Relaxed surfaces of HgCdTe2 (P-4m2)

Miller indices refer to the conventional cell with roughly a = 4.6 Å, c = 6.5 Å. A slab's termination, or an adsorbate's site, needn't be the most stable one. Unless it was free, the lattice is the bulk crystal's, which may come from another functional.

A (001) slab (4 Cd, 4 Hg and 8 Te atoms), relaxed in PBEsol:
16
Lattice="6.503 0 0 0 6.503 0 0 0 27.3649" pbc="T T F"
Hg 0 0 8.62
Te 1.858 1.858 8.759
Te 4.645 4.645 8.759
Cd 3.252 0 10.427
Cd 0 3.252 10.427
Te 4.93 1.573 12.057
Te 1.573 4.93 12.057
Hg 3.252 3.252 13.541
Hg 0 0 13.824
Te 1.678 1.678 15.307
Te 4.825 4.825 15.307
Cd 3.252 0 16.938
Cd 0 3.252 16.938
Te 5.11 1.393 18.606
Te 1.393 5.11 18.606
Hg 3.252 3.252 18.745

A (100) slab (3 Cd, 3 Hg and 6 Te atoms), relaxed in PBEsol with the first 4 atoms held:
12
Lattice="4.5983 0 0 0 6.4924 0 0 0 25.8758" pbc="T T F"
Hg 0 0 11.788
Te 2.299 1.63 11.788
Cd 2.299 3.246 14.087
Te 0 4.862 14.087
Te 2.299 1.728 6.991
Hg 0 0.435 7.79
Cd 2.299 3.154 9.394
Te 0 4.789 9.54
Te 2.299 1.553 16.33
Hg 0 6.375 16.504
Cd 2.299 3.671 18.093
Te 0 4.969 18.909

A (112) slab (7 Cd, 7 Hg and 14 Te atoms), relaxed in PBEsol:
28
Lattice="6.503 0 0 0 9.1892 0 0 0 28.1742" pbc="T T F"
Te 4.848 2.283 6.964
Te 4.81 6.893 6.992
Hg 6.115 4.599 7.791
Cd 6.125 9.174 7.812
Hg 3.399 2.278 9.335
Cd 3.357 6.877 9.375
Te 1.739 4.573 9.552
Te 1.74 9.178 9.564
Te 4.931 6.868 11.748
Te 4.92 2.295 11.762
Cd 0.065 4.576 11.819
Hg 0.039 9.183 11.841
Cd 3.327 2.279 14.087
Te 1.708 4.576 14.081
Hg 3.35 6.873 14.087
Te 1.708 9.171 14.093
Hg 0.039 4.563 16.334
Te 4.92 2.262 16.413
Te 4.931 6.879 16.426
Cd 0.065 9.171 16.355
Te 1.74 4.568 18.61
Te 1.739 9.173 18.622
Hg 3.399 2.28 18.839
Cd 3.357 6.869 18.8
Cd 6.125 4.572 20.362
Hg 6.115 9.148 20.383
Te 4.848 2.274 21.21
Te 4.81 6.853 21.182

A (210) slab (7 Cd, 7 Hg and 14 Te atoms), relaxed in PBEsol with the first 12 atoms held:
28
Lattice="6.4924 0 0 0 10.2822 0 0 0 29.8032" pbc="T T F"
Te 1.63 0 12.331
Cd 3.246 5.141 12.331
Te 4.862 3.085 13.359
Hg 0 8.226 13.359
Cd 3.246 1.028 14.388
Te 1.63 6.169 14.388
Hg 0 4.113 15.416
Te 4.862 9.254 15.416
Te 1.63 2.056 16.444
Cd 3.246 7.198 16.444
Hg 0 0 17.472
Te 4.862 5.141 17.472
Te 1.892 8.114 8.157
Hg 0.034 9.926 8.586
Te 4.676 1.382 9.248
Hg 0.592 6.312 9.868
Te 1.907 3.949 10.15
Cd 3.334 9.401 10.273
Hg 0.061 2.196 11.298
Te 4.876 7.222 11.282
Cd 3.299 2.96 18.504
Te 1.653 8.196 18.517
Hg 0.107 5.997 19.536
Te 5.147 1.201 19.648
Cd 3.862 9.107 19.927
Te 1.475 3.763 20.566
Cd 3.324 5.56 21.092
Te 5.172 7.353 21.65
